Relaxed structures from a DFT study of these cases:
- an O vacancy with added S near the interface of amorphous Al2O3 on amorphous InGa3Zn2O8
- an O vacancy near the interface of amorphous Al2O3 on amorphous InGa3Zn2O8

They can include metastable forms and reference structures, such as a clean host or a free molecule. Learned potentials proposed many of the starting structures, and made any amorphous part.

A periodic cell (Al52Ga30In10O157SZn20), relaxed in r2SCAN:
270
Lattice="11 0 0 0 11 0 0 0 25.3497" pbc="T T T"
O 7.86 9.38 0.243
Ga 8.361 3.911 0.255
O 0.284 9.919 0.291
In 2.515 3.91 0.431
Zn 7.548 0.334 0.712
Zn 3.611 0.685 0.682
O 5.62 7.198 0.774
Ga 9.586 9.104 0.934
Ga 5.539 5.237 0.975
Ga 3.418 7.343 1.021
O 5.787 3.202 1.217
O 3.681 5.473 1.171
O 8.945 5.469 1.186
O 1.505 7.737 1.217
In 10.978 6.196 1.26
O 8.98 2.83 1.634
O 2.998 2.301 1.668
Zn 10.924 2.874 1.709
O 3.303 10.094 1.703
O 0.368 0.994 1.775
Zn 1.447 9.739 1.898
O 8.979 10.571 2.125
O 6.26 0.366 2.183
O 0.785 4.469 2.33
O 9.856 7.807 2.329
Ga 6.034 2.11 2.63
O 6.005 5.502 2.814
Zn 8.31 6.412 2.799
O 3.918 7.82 2.788
O 7.258 7.997 3.129
Ga 10.275 0.388 3.16
Zn 8.693 3.698 3.292
Ga 5.616 7.285 3.311
Ga 2.824 2.031 3.446
Ga 3.858 9.855 3.426
In 7.278 10.017 3.449
O 0.379 9.847 3.586
O 7.271 2.48 3.947
O 4.641 2.559 3.871
Zn 4.764 4.59 3.92
O 0.95 6.719 3.871
Ga 10.728 8.088 3.937
O 2.893 0.356 4.091
Ga 1.262 4.814 4.08
O 10.003 1.876 4.269
O 8.714 5.249 4.343
Zn 2.79 7.141 4.342
O 5.416 9.77 4.384
O 1.751 2.949 4.576
O 3.097 5.213 4.705
O 8.657 10.703 4.884
O 2.94 8.928 5.027
O 5.133 7.221 5.145
Zn 1.623 10.396 5.086
Ga 8.303 1.539 5.2
Ga 5.467 2.464 5.575
O 5.879 4.272 5.642
O 10.025 8.002 5.597
Zn 10.707 2.897 5.843
O 0.504 4.697 5.817
Ga 4.614 8.856 5.954
O 6.64 1.156 6.097
In 7.787 4.983 6.245
Zn 4.777 5.879 6.411
O 8.758 2.871 6.496
In 2.429 3.874 6.537
Zn 10.716 6.33 6.54
In 9.08 9.56 6.626
O 0.562 10.329 6.62
O 4.026 2.445 6.748
O 4.501 10.443 6.972
O 7.035 9.164 7.128
O 0.948 2.466 7.412
O 1.348 7.044 7.366
Ga 6.277 10.816 7.354
O 9.171 5.795 7.504
O 6.293 6.041 7.646
Ga 0.887 8.752 7.624
Zn 1.498 0.592 7.726
O 3.64 5.099 7.774
O 4.184 8.031 7.777
O 8.851 0.214 7.989
O 10.154 8.824 8.333
In 8.02 2.165 8.447
Ga 4.418 1.916 8.462
O 6.09 1.153 8.675
Zn 2.82 6.713 8.676
In 6.155 7.854 8.725
Ga 3.835 9.785 8.657
O 2.006 9.505 8.832
O 3.117 0.73 8.883
O 7.093 3.97 8.927
Ga 5.416 4.827 8.912
Ga 0.351 2.712 9.183
Zn 8.789 5.016 9.197
O 9.639 3.213 9.528
O 0.244 0.848 9.598
O 5.457 9.704 9.608
O 4.479 3.29 9.683
Ga 9.588 10.933 9.714
O 1.589 3.934 9.786
Ga 9.559 7.919 9.761
O 7.781 7.577 9.943
O 4.936 6.282 10.016
Zn 1.854 10.989 10.32
O 8.204 1.014 10.395
O 9.976 6.233 10.381
Zn 6.296 0.24 10.557
O 2.018 6.861 10.568
Ga 3.024 3.274 10.806
O 9.892 9.453 10.876
In 0.682 5.328 11.179
O 2.928 9.732 11.261
O 2.368 1.685 11.479
Zn 8.102 6.446 11.485
In 9.088 2.586 11.691
Ga 4.483 6.209 11.778
Ga 2.19 8.202 11.841
O 5.148 1.004 11.941
O 8.068 4.517 11.874
O 0.017 3.464 12.046
O 3.415 4.625 12.043
Zn 3.602 0.076 12.479
O 10.279 0.893 12.601
O 6.198 6.399 12.606
Ga 9.901 9.114 12.721
Ga 1.019 1.433 12.77
O 3.606 7.448 12.878
O 8.511 7.837 12.864
O 7.767 1.364 12.998
O 0.626 8.259 12.957
Ga 6.064 1.852 13.264
Al 7.074 4.854 13.264
O 0.534 5.597 13.286
O 5.794 3.667 13.456
O 1.943 10.957 13.497
Ga 6.822 8.107 13.619
Zn 3.892 4.049 13.786
O 6.479 9.88 13.75
Al 0.249 3.961 13.864
O 1.355 2.608 14.096
Ga 9.12 0.837 14.204
Al 0.653 7.014 14.271
O 9.668 9.988 14.327
S 9.171 3.29 14.464
Al 3.756 7.491 14.723
O 7.468 5.73 14.768
O 5.502 1.385 15.021
O 4.207 5.69 15.005
O 5.734 7.606 15.107
O 3.376 9.254 15.098
O 2.109 6.822 15.191
Al 2.037 10.474 15.163
Al 6.424 10.826 15.218
O 10.292 7.264 15.34
O 3.326 3.427 15.545
O 0.889 4.332 15.727
Al 5.842 5.822 15.727
O 8.024 0.393 15.815
Al 8.716 6.512 15.85
Al 9.962 9.017 15.846
Al 1.531 2.5 15.925
Al 2.537 5.164 15.874
O 0.67 9.671 16.033
O 2.401 0.942 16.07
O 8.266 8.284 16.074
Al 4.844 2.679 16.158
O 10.828 1.919 16.476
O 5.897 4.124 16.462
O 5.75 9.829 16.489
Al 9.831 3.415 16.645
Al 4.102 9.321 16.732
Al 6.603 8.266 16.77
O 9.035 5.095 16.899
O 4.201 7.624 17.105
O 8.155 2.785 17.233
O 6.827 6.406 17.162
Al 7.389 4.349 17.423
Al 8.059 1.08 17.482
O 2.656 5.333 17.616
O 4.485 1.918 17.657
O 2.974 10.17 17.654
O 1.809 2.659 17.842
Al 1.2 9.627 17.779
Al 2.827 1.023 17.939
Al 2.983 6.983 18.204
O 1.53 7.964 18.233
O 10.332 9.109 18.195
O 6.636 0.53 18.352
Al 0.055 1.774 18.383
O 10.467 3.53 18.362
O 9.456 0.733 18.498
Al 1.335 4.344 18.458
O 6.94 8.548 18.485
O 1.051 0.227 18.578
O 0.251 5.758 18.621
Al 9.6 5.083 19.023
Al 7.36 6.845 18.956
Al 10.886 7.46 18.976
O 7.606 4.831 19.113
O 9.111 6.878 19.052
Al 5.285 1.538 19.223
Al 6.489 10.052 19.446
Al 9.557 10.218 19.4
O 3.559 0.929 19.673
O 4.838 9.355 19.716
O 3.553 6.803 19.842
O 6.075 2.933 20.136
O 6.059 6.465 20.109
O 0.592 1.914 20.198
O 1.989 4.286 20.161
O 8.069 10.019 20.284
Al 1.07 0.186 20.475
Al 6.243 4.723 20.553
O 2.191 9.768 20.62
O 5.874 0.482 20.663
O 9.871 4.763 20.742
O 0.299 7.506 20.708
Al 5.008 7.839 20.695
Al 3.866 10.472 20.703
O 10.544 10.342 20.815
Al 3.04 5.522 20.914
Al 1.381 3.013 21.267
O 4.484 4.624 21.432
Al 6.683 1.856 21.496
Al 0.15 5.851 21.596
Al 1.822 8.18 21.573
O 6.347 8.571 21.693
O 3.681 8.225 21.924
O 8.354 2.364 22.005
O 1.897 6.279 22.014
Al 7.709 9.564 21.955
O 7.282 4.901 22.061
Al 8.966 4.228 22.191
O 1.101 0.455 22.282
O 2.788 2.459 22.265
O 0.495 3.97 22.424
O 4.019 10.945 22.5
Al 10.731 10.209 22.621
Al 4.227 3.396 22.681
O 9.895 6.048 22.838
O 9.209 9.068 22.767
O 7.218 0.093 22.911
O 5.726 2.475 22.861
Al 2.58 0.838 23.058
O 0.922 8.868 23.069
Al 8.534 1.369 23.491
Al 6.654 5.786 23.472
O 5.081 6.411 23.476
Al 4.292 7.933 23.522
Al 5.477 10.816 23.547
Al 9.329 7.487 23.593
O 10.043 0.501 23.904
O 9.324 3.782 23.979
Al 0.089 3.989 24.099
O 7.659 7.124 24.079
O 5.45 9.163 24.196
O 4.112 3.503 24.439
O 2.162 0.571 24.712
O 2.956 8.027 24.666
Al 5.769 2.617 24.784
O 6.696 4.593 24.847
Al 1.134 8.409 24.808
O 5.185 0.886 24.915
O 7.591 1.939 24.891
O 0.976 5.191 25.016
O 10.35 7.722 25.022
O 0.57 2.619 25.11
Al 6.648 8.205 25.101
Al 0.454 0.774 25.248

A periodic cell (Al52Ga30In10O157SZn20, charge +1, net moment 1 μB), relaxed in r2SCAN:
270
Lattice="11 0 0 0 11 0 0 0 25.3497" pbc="T T T"
Ga 8.356 3.9 0.245
O 7.869 9.379 0.231
O 0.276 9.905 0.292
In 2.51 3.905 0.455
Zn 7.574 0.329 0.728
Zn 3.599 0.675 0.694
O 5.601 7.196 0.731
Ga 9.584 9.085 0.94
Ga 5.539 5.235 0.965
Ga 3.432 7.343 1.011
O 5.8 3.193 1.217
O 3.683 5.471 1.173
O 8.948 5.457 1.164
O 1.51 7.726 1.205
In 10.981 6.188 1.267
O 8.974 2.812 1.622
O 2.99 2.287 1.682
Zn 10.92 2.861 1.714
O 3.295 10.09 1.722
O 0.362 0.981 1.78
Zn 1.442 9.705 1.904
O 8.983 10.55 2.145
O 6.274 0.342 2.187
O 0.79 4.453 2.333
O 9.863 7.789 2.339
Ga 6.044 2.086 2.622
O 6.015 5.506 2.799
Zn 8.297 6.396 2.772
O 3.927 7.816 2.788
O 7.259 7.995 3.103
Ga 10.285 0.37 3.171
Zn 8.69 3.673 3.283
Ga 5.622 7.283 3.327
Ga 3.856 9.847 3.442
Ga 2.825 2.001 3.461
In 7.292 10.008 3.479
O 0.376 9.821 3.598
O 4.649 2.533 3.86
Zn 4.775 4.565 3.892
O 0.952 6.705 3.881
O 7.279 2.445 3.951
Ga 10.715 8.061 3.967
O 2.876 0.331 4.127
Ga 1.274 4.8 4.082
O 10.01 1.861 4.281
O 8.738 5.237 4.311
Zn 2.8 7.125 4.332
O 5.421 9.759 4.395
O 1.756 2.931 4.587
O 3.114 5.197 4.677
O 8.678 10.679 4.931
O 2.951 8.903 5.048
Zn 1.602 10.336 5.105
Ga 8.32 1.522 5.219
O 5.16 7.213 5.157
Ga 5.505 2.439 5.548
O 5.922 4.247 5.609
O 10.069 8.002 5.657
O 0.536 4.684 5.834
Zn 10.723 2.889 5.851
Ga 4.628 8.848 5.964
O 6.665 1.132 6.109
In 7.833 4.98 6.211
Zn 4.832 5.827 6.385
O 8.77 2.858 6.518
In 2.453 3.849 6.531
Zn 10.765 6.314 6.584
O 4.057 2.42 6.718
In 9.149 9.582 6.698
O 0.549 10.304 6.668
O 4.565 10.439 6.994
O 7.12 9.149 7.201
O 0.957 2.418 7.426
Ga 6.346 10.8 7.384
O 9.215 5.733 7.494
O 1.357 7.038 7.466
O 6.344 5.983 7.629
Zn 1.589 0.574 7.678
O 3.674 5.071 7.734
Ga 0.872 8.738 7.718
O 4.245 8.038 7.771
O 8.832 0.247 8.108
Ga 4.47 1.908 8.425
In 8.055 2.23 8.504
O 10.156 8.859 8.476
Zn 2.94 6.711 8.633
O 6.148 1.16 8.695
In 6.209 7.801 8.743
Ga 3.89 9.771 8.667
O 2.049 9.542 8.831
O 3.163 0.739 8.868
Ga 5.473 4.812 8.935
O 7.158 4.005 9.128
Ga 0.377 2.704 9.193
Zn 8.802 5.154 9.259
O 9.678 3.245 9.572
O 5.521 9.678 9.614
O 4.538 3.268 9.654
O 1.661 3.917 9.736
O 0.215 0.877 9.767
Ga 9.563 10.945 9.816
O 4.926 6.285 9.94
O 7.835 7.277 9.932
Ga 9.555 7.895 9.898
Zn 1.891 0.033 10.288
O 10.148 6.242 10.385
Zn 6.323 0.224 10.534
O 8.215 1.05 10.598
O 2.295 6.934 10.6
Ga 3.097 3.291 10.78
O 9.715 9.463 11.001
In 0.883 5.414 11.074
O 2.978 9.8 11.244
O 2.449 1.695 11.471
In 9.207 2.662 11.689
Ga 4.307 6.404 11.687
Zn 7.728 6.411 11.692
Ga 2.169 8.325 11.866
O 5.276 0.918 12.01
O 0.137 3.572 12.012
O 3.462 4.669 11.975
O 8.061 4.505 12.065
O 5.975 6.971 12.366
Zn 3.63 0.11 12.491
O 10.266 1.157 12.845
Ga 1.079 1.472 12.75
Ga 9.793 9.062 12.84
O 0.582 8.322 12.911
O 3.455 7.541 12.975
O 8.434 7.788 13.04
O 1.085 5.711 13.179
Ga 6.099 1.73 13.377
O 5.697 3.544 13.503
Ga 6.644 8.255 13.548
O 1.929 10.975 13.489
O 7.912 2.193 13.586
Al 0.623 4.116 13.709
Zn 3.87 4.085 13.749
Al 7.348 4.123 13.654
O 6.561 10.062 13.799
O 1.628 2.708 13.958
S 9.545 4.526 14.242
Al 0.779 7.086 14.217
O 9.682 10.046 14.395
Ga 9.39 0.965 14.555
O 7.216 5.602 14.702
Al 3.726 7.57 14.783
O 4.128 5.731 14.969
O 5.506 1.348 15.142
O 5.694 7.658 15.111
O 3.407 9.356 15.126
O 10.358 7.332 15.204
Al 2.014 10.488 15.167
O 2.092 6.947 15.34
Al 8.767 6.467 15.424
Al 6.474 10.84 15.352
O 3.319 3.46 15.596
O 0.965 4.369 15.637
Al 5.744 5.84 15.691
O 10.495 2.053 15.755
Al 1.587 2.588 15.794
O 8.075 0.394 15.916
Al 2.565 5.244 15.874
Al 9.954 8.984 15.876
O 8.27 8.159 16.015
O 0.657 9.694 16.049
O 2.275 0.981 16.065
Al 4.807 2.689 16.191
Al 9.713 3.496 16.522
O 5.799 4.14 16.472
O 5.78 9.803 16.559
O 8.963 5.184 16.756
Al 6.633 8.208 16.754
Al 4.107 9.363 16.78
O 8.058 2.867 16.99
O 4.124 7.654 17.08
O 6.665 6.371 17.207
Al 7.316 4.481 17.343
Al 8.006 1.197 17.51
O 2.645 5.342 17.626
O 2.919 10.204 17.648
O 4.362 1.938 17.686
O 1.574 2.649 17.759
Al 1.159 9.633 17.786
Al 2.732 1.027 17.933
O 10.303 3.467 18.228
Al 2.939 7.012 18.196
O 1.464 7.964 18.249
O 10.27 9.123 18.157
O 6.592 0.606 18.353
Al 1.348 4.379 18.435
O 9.447 0.832 18.473
O 6.972 8.547 18.476
O 0.98 0.26 18.585
Al 10.996 1.837 18.589
O 0.186 5.701 18.585
Al 7.334 6.838 18.944
Al 9.539 5.049 19.048
Al 10.832 7.431 18.971
O 7.616 4.787 19.069
O 9.084 6.844 19.093
Al 5.198 1.556 19.24
Al 6.461 10.052 19.419
Al 9.545 10.266 19.366
O 4.796 9.352 19.637
O 3.447 0.942 19.694
O 3.537 6.806 19.82
O 6.048 2.911 20.145
O 1.996 4.269 20.128
O 6.043 6.436 20.097
O 8.052 10.128 20.246
O 0.571 1.939 20.273
Al 1.094 0.175 20.493
O 5.771 0.461 20.642
Al 6.215 4.699 20.555
Al 4.994 7.839 20.646
O 2.182 9.745 20.594
O 9.889 4.687 20.737
O 0.283 7.47 20.692
Al 3.866 10.467 20.697
O 10.538 10.36 20.786
Al 3.043 5.524 20.898
Al 1.41 3.041 21.302
O 4.465 4.604 21.421
Al 6.653 1.805 21.506
Al 0.145 5.83 21.61
Al 1.814 8.167 21.556
O 6.354 8.611 21.57
O 3.687 8.232 21.895
Al 7.705 9.592 21.906
O 8.333 2.354 21.983
O 7.267 4.891 22.045
O 1.9 6.279 21.995
Al 8.937 4.207 22.183
O 1.107 0.43 22.284
O 2.789 2.452 22.285
O 0.539 4.012 22.442
O 4.001 10.93 22.503
Al 10.717 10.202 22.608
Al 4.223 3.4 22.701
O 9.19 9.071 22.729
O 9.856 6.04 22.809
O 7.188 0.122 22.853
O 5.71 2.463 22.865
O 0.904 8.85 23.049
Al 2.577 0.826 23.073
O 5.072 6.403 23.42
Al 8.535 1.381 23.482
Al 6.647 5.783 23.46
Al 4.284 7.924 23.501
Al 5.462 10.816 23.545
Al 9.318 7.49 23.573
O 10.034 0.492 23.887
O 9.323 3.749 23.957
Al 0.087 3.976 24.109
O 7.645 7.13 24.052
O 5.468 9.15 24.144
O 4.11 3.502 24.456
O 2.153 0.554 24.721
O 2.956 8.028 24.65
Al 5.76 2.601 24.791
O 6.695 4.592 24.837
Al 1.127 8.399 24.797
O 5.169 0.873 24.918
O 7.582 1.922 24.884
O 0.968 5.18 25.024
O 10.34 7.712 25.007
O 0.561 2.602 25.11
Al 6.65 8.21 25.088
Al 0.447 0.758 25.257

A periodic cell (Al52Ga30In10O157SZn20, charge +1, net moment 1 μB), relaxed in r2SCAN:
270
Lattice="11 0 0 0 11 0 0 0 25.3497" pbc="T T T"
Ga 8.354 3.903 0.248
O 7.858 9.38 0.232
O 0.279 9.912 0.286
In 2.514 3.906 0.425
Zn 7.536 0.327 0.709
Zn 3.601 0.682 0.674
O 5.606 7.194 0.741
Ga 9.581 9.1 0.929
Ga 5.539 5.235 0.967
Ga 3.423 7.339 1.012
O 5.789 3.2 1.212
O 3.68 5.468 1.169
O 8.938 5.463 1.177
O 1.506 7.729 1.21
In 10.973 6.192 1.253
O 8.975 2.825 1.631
O 2.994 2.298 1.664
Zn 10.921 2.873 1.699
O 3.299 10.094 1.702
O 0.366 0.993 1.762
Zn 1.446 9.72 1.89
O 8.972 10.563 2.128
O 6.257 0.364 2.189
O 0.776 4.467 2.332
O 9.852 7.801 2.325
Ga 6.032 2.109 2.626
O 6.005 5.508 2.806
Zn 8.301 6.416 2.782
O 3.92 7.821 2.782
Ga 10.277 0.388 3.141
O 7.249 8.001 3.116
Zn 8.682 3.711 3.275
Ga 5.613 7.286 3.318
Ga 2.819 2.029 3.441
Ga 3.858 9.863 3.422
In 7.275 10.017 3.455
O 0.372 9.844 3.576
O 7.265 2.487 3.949
O 4.637 2.563 3.867
Zn 4.754 4.592 3.898
O 0.939 6.718 3.881
Ga 10.716 8.088 3.937
O 2.892 0.358 4.095
Ga 1.255 4.814 4.079
O 10.006 1.864 4.264
O 8.718 5.257 4.332
Zn 2.783 7.143 4.324
O 5.409 9.78 4.395
O 1.748 2.946 4.579
O 3.095 5.213 4.7
O 8.637 10.706 4.907
O 2.928 8.927 5.022
O 5.131 7.228 5.149
Zn 1.608 10.392 5.068
Ga 8.309 1.549 5.191
Ga 5.474 2.478 5.563
O 5.881 4.285 5.628
O 10.04 8.023 5.613
Zn 10.725 2.885 5.828
O 0.511 4.692 5.826
Ga 4.593 8.859 5.949
O 6.651 1.186 6.121
In 7.794 4.987 6.228
Zn 4.783 5.872 6.4
O 8.775 2.874 6.494
In 2.438 3.871 6.527
Zn 10.724 6.333 6.528
In 9.088 9.581 6.642
O 0.569 10.347 6.624
O 4.04 2.445 6.75
O 4.494 10.446 6.98
O 7.047 9.18 7.145
Ga 6.27 10.823 7.332
O 0.958 2.449 7.416
O 1.339 7.052 7.383
O 9.169 5.815 7.492
O 6.299 6.041 7.641
Ga 0.887 8.764 7.62
Zn 1.564 0.593 7.693
O 3.647 5.094 7.773
O 4.183 8.035 7.774
O 8.857 0.226 8.045
In 8.018 2.16 8.437
O 10.163 8.861 8.355
Ga 4.437 1.92 8.463
O 6.1 1.133 8.693
Zn 2.83 6.716 8.656
In 6.16 7.854 8.71
Ga 3.841 9.779 8.666
O 2.009 9.525 8.825
O 3.129 0.746 8.9
O 7.096 3.961 8.909
Ga 5.42 4.827 8.9
Ga 0.35 2.692 9.174
Zn 8.8 5.003 9.162
O 9.637 3.203 9.525
O 5.445 9.68 9.634
O 0.228 0.862 9.691
O 4.492 3.288 9.691
O 1.579 3.917 9.798
Ga 9.564 7.918 9.753
Ga 9.586 10.926 9.758
O 7.783 7.608 9.941
O 4.947 6.282 10.005
Zn 1.852 10.988 10.311
O 9.975 6.229 10.373
Zn 6.3 0.207 10.542
O 8.208 0.998 10.5
O 2.048 6.868 10.562
Ga 3.029 3.275 10.8
O 9.898 9.434 10.915
In 0.697 5.345 11.157
O 2.938 9.746 11.258
Zn 8.065 6.42 11.427
O 2.403 1.686 11.511
In 9.108 2.619 11.67
O 8.01 4.503 11.84
Ga 4.46 6.22 11.755
Ga 2.207 8.211 11.834
O 5.244 0.959 12.005
O 3.411 4.63 12.034
O 10.997 3.494 12.065
Zn 3.629 0.09 12.462
O 6.176 6.415 12.59
Ga 9.918 8.973 12.729
O 10.276 0.964 12.758
Ga 1.053 1.413 12.8
O 3.61 7.458 12.877
O 8.516 7.744 12.868
O 0.659 8.243 12.967
O 7.887 1.608 13.239
Al 7.026 4.887 13.231
Ga 6.089 1.873 13.317
O 0.623 5.622 13.265
O 5.776 3.676 13.471
O 1.972 10.946 13.501
Ga 6.847 8.093 13.632
Zn 3.87 4.051 13.778
O 6.628 9.9 13.77
Al 0.305 4.007 13.855
O 1.366 2.627 14.085
Ga 9.117 0.587 14.215
Al 0.688 7.014 14.294
O 9.698 9.837 14.348
S 9.114 3.614 14.447
Al 3.772 7.498 14.714
O 7.444 5.752 14.752
O 4.207 5.692 14.995
O 5.522 1.372 15.054
O 5.739 7.612 15.103
O 3.422 9.262 15.098
O 2.134 6.847 15.224
Al 2.069 10.464 15.169
Al 6.435 10.812 15.249
O 10.317 7.221 15.364
O 3.328 3.425 15.544
O 0.911 4.355 15.694
Al 5.827 5.822 15.738
O 8.06 0.357 15.826
Al 8.719 6.503 15.835
Al 1.528 2.511 15.906
Al 2.554 5.175 15.875
Al 10.003 8.955 15.957
O 0.71 9.646 16.024
O 2.392 0.95 16.064
O 8.277 8.25 16.092
Al 4.836 2.678 16.169
O 10.786 1.934 16.384
O 5.883 4.123 16.461
O 5.772 9.807 16.503
Al 9.781 3.387 16.653
Al 4.124 9.304 16.747
Al 6.619 8.244 16.792
O 9.008 5.071 16.866
O 4.215 7.608 17.113
O 8.116 2.766 17.195
O 6.814 6.386 17.172
Al 7.364 4.343 17.429
Al 8.047 1.066 17.494
O 2.664 5.319 17.619
O 2.982 10.168 17.634
O 4.468 1.919 17.664
O 1.765 2.649 17.818
Al 1.23 9.613 17.766
Al 2.82 1.016 17.931
O 10.306 9.084 18.104
Al 2.989 6.97 18.207
O 1.527 7.949 18.23
O 6.625 0.512 18.348
O 10.424 3.496 18.348
Al 0.048 1.764 18.378
O 9.466 0.722 18.469
Al 1.342 4.337 18.454
O 6.953 8.527 18.503
O 1.043 0.213 18.55
O 0.235 5.725 18.586
Al 9.593 5.055 19.041
Al 7.361 6.823 18.972
O 9.115 6.854 19.044
Al 10.888 7.425 18.96
O 7.618 4.808 19.114
Al 5.271 1.52 19.228
Al 9.562 10.199 19.365
Al 6.481 10.026 19.467
O 3.539 0.914 19.667
O 4.816 9.336 19.677
O 3.549 6.786 19.844
O 6.078 2.906 20.134
O 6.051 6.435 20.106
O 0.592 1.9 20.18
O 1.981 4.274 20.154
O 8.083 10.048 20.267
Al 1.078 0.17 20.456
Al 6.228 4.695 20.565
O 2.189 9.749 20.594
O 5.851 0.455 20.655
O 9.88 4.741 20.747
O 0.305 7.474 20.688
Al 5.002 7.825 20.675
Al 3.865 10.45 20.697
O 10.561 10.302 20.774
Al 3.04 5.505 20.918
Al 1.376 2.997 21.262
O 4.478 4.594 21.423
Al 6.683 1.82 21.501
Al 0.158 5.83 21.609
Al 1.823 8.167 21.561
O 6.362 8.591 21.612
O 3.686 8.233 21.908
Al 7.718 9.572 21.936
O 8.354 2.355 21.994
O 1.903 6.273 22.016
O 7.278 4.888 22.056
Al 8.956 4.21 22.188
O 1.094 0.441 22.259
O 2.781 2.442 22.255
O 0.508 3.967 22.423
O 4.011 10.935 22.492
Al 10.73 10.196 22.599
Al 4.221 3.372 22.678
O 9.209 9.062 22.747
O 9.893 6.039 22.835
O 7.213 0.103 22.884
O 5.72 2.452 22.857
Al 2.571 0.822 23.046
O 0.919 8.856 23.053
O 5.079 6.41 23.426
Al 8.542 1.372 23.489
Al 6.65 5.781 23.463
Al 4.285 7.928 23.51
Al 5.471 10.817 23.537
Al 9.328 7.483 23.583
O 10.045 0.492 23.887
O 9.323 3.763 23.971
Al 0.087 3.98 24.096
O 7.653 7.125 24.058
O 5.461 9.155 24.157
O 4.11 3.491 24.434
O 2.155 0.557 24.7
O 2.955 8.025 24.656
Al 5.765 2.607 24.782
O 6.691 4.591 24.838
Al 1.13 8.402 24.798
O 5.185 0.874 24.917
O 7.588 1.932 24.886
O 0.971 5.183 25.013
O 10.345 7.717 25.014
O 0.569 2.611 25.103
Al 6.647 8.205 25.085
Al 0.451 0.765 25.24
